Relaxed structures from a DFT study of these cases, among others:
- the reaction MgH* + F* + H2(g) → MgH2* + HF(g) at a top Mg atom (originally bonded to 5 F) on MgF2(110)
- the reaction MgH2* → Mg vacancy + MgH2(g) at a top Mg atom (originally bonded to 5 F) on MgF2(110)
- the reaction Mg* + 2 F* → Mg vacancy + MgF2(g) at a top Mg atom (originally bonded to 5 F) on MgF2(110)
- the reaction Mg* + 2 F* + 2 H2(g) → Mg vacancy + MgH2(g) + 2 HF(g) at a top Mg atom (originally bonded to 5 F) on MgF2(110)
- the vacancy left by removing a top Mg atom (originally bonded to 5 F) and 2 F on MgF2(110)
- the etch reaction MgF2(s) + 2 H2(g) → MgH2(g) + 2 HF(g) of bulk MgF2 (P42/mnm)
- the reaction MgH* + F* + SiH4(g) → MgH2* + SiH3F(g) at a top Mg atom (originally bonded to 5 F) on MgF2(110)
- the reaction Mg* + 2 F* + 2 SiH4(g) → Mg vacancy + MgH2(g) + 2 SiH3F(g) at a top Mg atom (originally bonded to 5 F) on MgF2(110)

They can include metastable forms and reference structures, such as a clean host or a free molecule. Learned potentials proposed many of the starting structures, and made any amorphous part.

A slab (F94H2Mg48), relaxed in r2SCAN+rVV10 with the first 40 atoms held:
144
Lattice="13.0206 0 0 6.5103 12.1487 0 0 0 30" pbc="T T F"
F 0.002 -0.001 6
F 6.512 -0.001 6
F 6.512 3.036 6
F 13.023 3.036 6
F 6.512 6.074 6
F 13.022 6.073 6
F 6.512 9.111 6
F 13.022 9.111 6
Mg 6.51 1.518 7.135
Mg 13.02 1.518 7.135
Mg 6.51 4.555 7.135
Mg 13.02 4.555 7.135
Mg 6.51 7.592 7.135
Mg 13.02 7.592 7.135
Mg 6.51 10.629 7.135
Mg 13.02 10.629 7.135
F 2.028 1.517 7.167
F 4.482 1.518 7.162
F 8.538 1.517 7.167
F 10.992 1.518 7.162
F 4.481 4.555 7.162
F 8.538 4.554 7.167
F 10.992 4.554 7.162
F 15.048 4.555 7.167
F 4.481 7.592 7.163
F 8.538 7.591 7.167
F 10.992 7.591 7.162
F 15.048 7.592 7.167
F 8.538 10.629 7.167
F 10.992 10.629 7.162
F 15.048 10.629 7.167
F 17.503 10.629 7.162
Mg 3.255 -0.001 7.346
Mg 9.765 -0.001 7.346
Mg 3.255 3.036 7.346
Mg 9.765 3.036 7.346
Mg 3.255 6.074 7.346
Mg 9.765 6.073 7.346
Mg 9.765 9.11 7.346
Mg 16.275 9.111 7.346
F 6.507 0 8.549
F 6.507 3.037 8.549
F 13.019 9.111 8.55
F -0.001 0 8.55
F 13.02 3.036 8.55
F 6.506 6.072 8.551
F 13.019 6.072 8.55
F 6.508 9.111 8.55
F 3.257 0.005 9.26
F 3.257 3.036 9.265
F 9.767 3.036 9.259
F 3.258 6.068 9.26
F 9.767 6.073 9.259
F 9.768 9.111 9.258
F 16.278 9.111 9.258
F 16.277 12.147 9.258
Mg 0 -0.001 10.533
F 1.3 1.52 10.539
Mg 3.256 1.524 10.545
F 5.212 1.52 10.536
F 7.809 1.517 10.527
Mg 9.766 1.517 10.533
F 11.721 1.517 10.53
Mg 6.514 3.037 10.528
Mg 13.018 3.036 10.532
Mg 3.256 4.549 10.544
F 5.212 4.553 10.542
F 7.81 4.555 10.529
Mg 9.766 4.555 10.533
F 11.722 4.556 10.532
F 14.32 4.552 10.537
Mg 6.511 6.075 10.533
Mg 13.021 6.074 10.533
F 5.213 7.593 10.535
F 7.81 7.593 10.528
Mg 9.766 7.592 10.533
F 11.722 7.592 10.534
F 14.32 7.592 10.528
Mg 16.276 7.592 10.53
Mg 6.512 9.111 10.534
Mg 13.022 9.11 10.533
F 7.81 10.63 10.53
Mg 9.766 10.63 10.532
F 11.723 10.629 10.534
F 14.32 10.63 10.53
Mg 16.276 10.629 10.533
F 18.232 10.629 10.534
Mg 13.021 12.147 10.53
F 9.763 0 11.808
H 3.262 3.037 11.769
F 9.763 3.035 11.808
F 9.762 6.073 11.808
F 16.273 6.08 11.804
F 9.762 9.109 11.806
F 16.273 9.112 11.807
F 9.771 12.143 11.807
F 6.515 0.002 12.513
F 6.519 3.03 12.511
F 13.012 3.035 12.512
F 6.524 6.076 12.515
F 13.021 6.075 12.515
F 6.518 9.111 12.516
F 13.029 9.11 12.516
F 19.525 12.146 12.515
Mg 3.279 3.022 13.621
Mg 3.284 0.015 13.725
Mg 9.772 -0.001 13.721
Mg 9.77 3.036 13.722
Mg 3.253 6.069 13.716
Mg 9.766 6.073 13.721
Mg 9.762 9.114 13.718
Mg 16.276 9.11 13.72
F 2.036 1.522 13.861
H 4.461 1.523 13.89
Mg 6.508 1.517 13.918
F 8.538 1.516 13.911
F 10.994 1.517 13.9
Mg 13.027 1.518 13.927
F 15.057 4.537 13.865
F 4.489 4.557 13.854
Mg 6.509 4.556 13.928
F 8.539 4.551 13.91
F 10.995 4.557 13.9
Mg 13.028 4.551 13.928
F 4.483 7.59 13.898
Mg 6.51 7.592 13.932
F 8.539 7.591 13.905
F 10.993 7.593 13.902
Mg 13.022 7.59 13.933
F 15.05 7.591 13.902
Mg 6.519 10.632 13.933
F 8.549 10.643 13.905
F 10.999 10.62 13.889
Mg 13.021 10.626 13.931
F 15.049 10.635 13.91
F 17.506 10.627 13.901
F 0.005 0.003 15.066
F 6.469 0.006 15.057
F 6.478 3.03 15.055
F 13.02 3.034 15.063
F 6.503 6.071 15.065
F 13.036 6.069 15.064
F 6.516 9.112 15.066
F 13.026 9.11 15.068

A slab (F94H2Mg48), relaxed in r2SCAN+rVV10 with the first 40 atoms held:
144
Lattice="13.0206 0 0 6.5103 12.1487 0 0 0 30" pbc="T T F"
F 0.002 -0.001 6
F 6.512 -0.001 6
F 6.512 3.036 6
F 13.023 3.036 6
F 6.512 6.074 6
F 13.022 6.073 6
F 6.512 9.111 6
F 13.022 9.111 6
Mg 6.51 1.518 7.135
Mg 13.02 1.518 7.135
Mg 6.51 4.555 7.135
Mg 13.02 4.555 7.135
Mg 6.51 7.592 7.135
Mg 13.02 7.592 7.135
Mg 6.51 10.629 7.135
Mg 13.02 10.629 7.135
F 2.028 1.517 7.167
F 4.482 1.518 7.162
F 8.538 1.517 7.167
F 10.992 1.518 7.162
F 4.481 4.555 7.162
F 8.538 4.554 7.167
F 10.992 4.554 7.162
F 15.048 4.555 7.167
F 4.481 7.592 7.163
F 8.538 7.591 7.167
F 10.992 7.591 7.162
F 15.048 7.592 7.167
F 8.538 10.629 7.167
F 10.992 10.629 7.162
F 15.048 10.629 7.167
F 17.503 10.629 7.162
Mg 3.255 -0.001 7.346
Mg 9.765 -0.001 7.346
Mg 3.255 3.036 7.346
Mg 9.765 3.036 7.346
Mg 3.255 6.074 7.346
Mg 9.765 6.073 7.346
Mg 9.765 9.11 7.346
Mg 16.275 9.111 7.346
F 6.508 3.036 8.549
F 13.018 3.036 8.549
F 6.509 6.074 8.549
F 13.017 6.074 8.549
F -0.002 -0.001 8.551
F 6.508 -0.001 8.551
F 6.509 9.111 8.551
F 13.018 9.111 8.551
F 3.257 0 9.26
F 9.767 -0.001 9.259
F 3.257 3.036 9.26
F 9.767 3.036 9.259
F 3.257 6.074 9.26
F 9.767 6.074 9.259
F 9.768 9.111 9.259
F 16.278 9.11 9.26
Mg 0.001 -0.001 10.534
Mg 6.51 -0.001 10.535
F 1.299 1.518 10.532
Mg 3.256 1.519 10.538
F 5.212 1.519 10.537
F 7.81 1.518 10.532
Mg 9.766 1.518 10.534
F 11.722 1.518 10.534
Mg 6.511 3.037 10.53
Mg 13.021 3.036 10.53
Mg 3.256 4.555 10.534
F 5.213 4.555 10.531
F 7.81 4.555 10.529
Mg 9.766 4.555 10.533
F 11.722 4.555 10.532
F 14.319 4.555 10.527
Mg 6.511 6.073 10.53
Mg 13.021 6.073 10.53
F 5.212 7.591 10.536
F 7.81 7.592 10.531
Mg 9.766 7.592 10.534
F 11.722 7.592 10.535
F 14.32 7.591 10.532
Mg 16.276 7.591 10.538
Mg 6.511 9.111 10.534
Mg 13.022 9.111 10.534
F 7.81 10.629 10.532
Mg 9.766 10.63 10.534
F 11.722 10.629 10.536
F 14.32 10.63 10.532
Mg 16.276 10.629 10.534
F 18.233 10.63 10.535
F 9.765 0 11.809
F 3.254 3.041 11.812
F 9.765 3.037 11.809
F 3.255 6.069 11.812
F 9.765 6.072 11.808
F 9.765 9.109 11.809
F 16.275 9.112 11.807
F 9.765 12.147 11.807
F 0.003 0 12.518
F 6.513 0 12.518
F 6.516 3.04 12.514
F 13.022 3.04 12.513
F 6.515 6.07 12.514
F 13.022 6.07 12.514
F 6.514 9.109 12.518
F 13.024 9.109 12.518
Mg 3.257 0.008 13.72
Mg 9.767 3.037 13.721
Mg 3.255 3.07 13.733
Mg 3.257 6.041 13.733
Mg 9.767 6.073 13.721
Mg 9.767 9.112 13.722
Mg 16.277 9.102 13.72
Mg 16.277 12.147 13.723
F 2.033 1.527 13.899
F 4.481 1.528 13.895
Mg 6.505 1.519 13.932
F 8.538 1.52 13.909
F 10.996 1.52 13.906
Mg 13.029 1.519 13.932
H 4.468 4.555 13.913
Mg 6.505 4.555 13.921
F 8.538 4.555 13.909
F 10.997 4.555 13.904
Mg 13.029 4.555 13.92
H 15.066 4.555 13.918
F 4.481 7.583 13.895
Mg 6.505 7.591 13.931
F 8.538 7.59 13.908
F 10.996 7.59 13.904
Mg 13.029 7.591 13.932
F 15.053 7.583 13.9
Mg 6.512 10.629 13.935
F 8.541 10.632 13.905
F 10.994 10.632 13.901
Mg 13.022 10.63 13.934
F 15.051 10.627 13.905
F 17.504 10.626 13.902
F 0.002 0.001 15.068
F 6.509 0.001 15.068
F 6.486 3.044 15.062
F 13.045 3.044 15.061
F 6.486 6.066 15.061
F 13.042 6.065 15.061
F 6.51 9.108 15.068
F 13.022 9.109 15.068
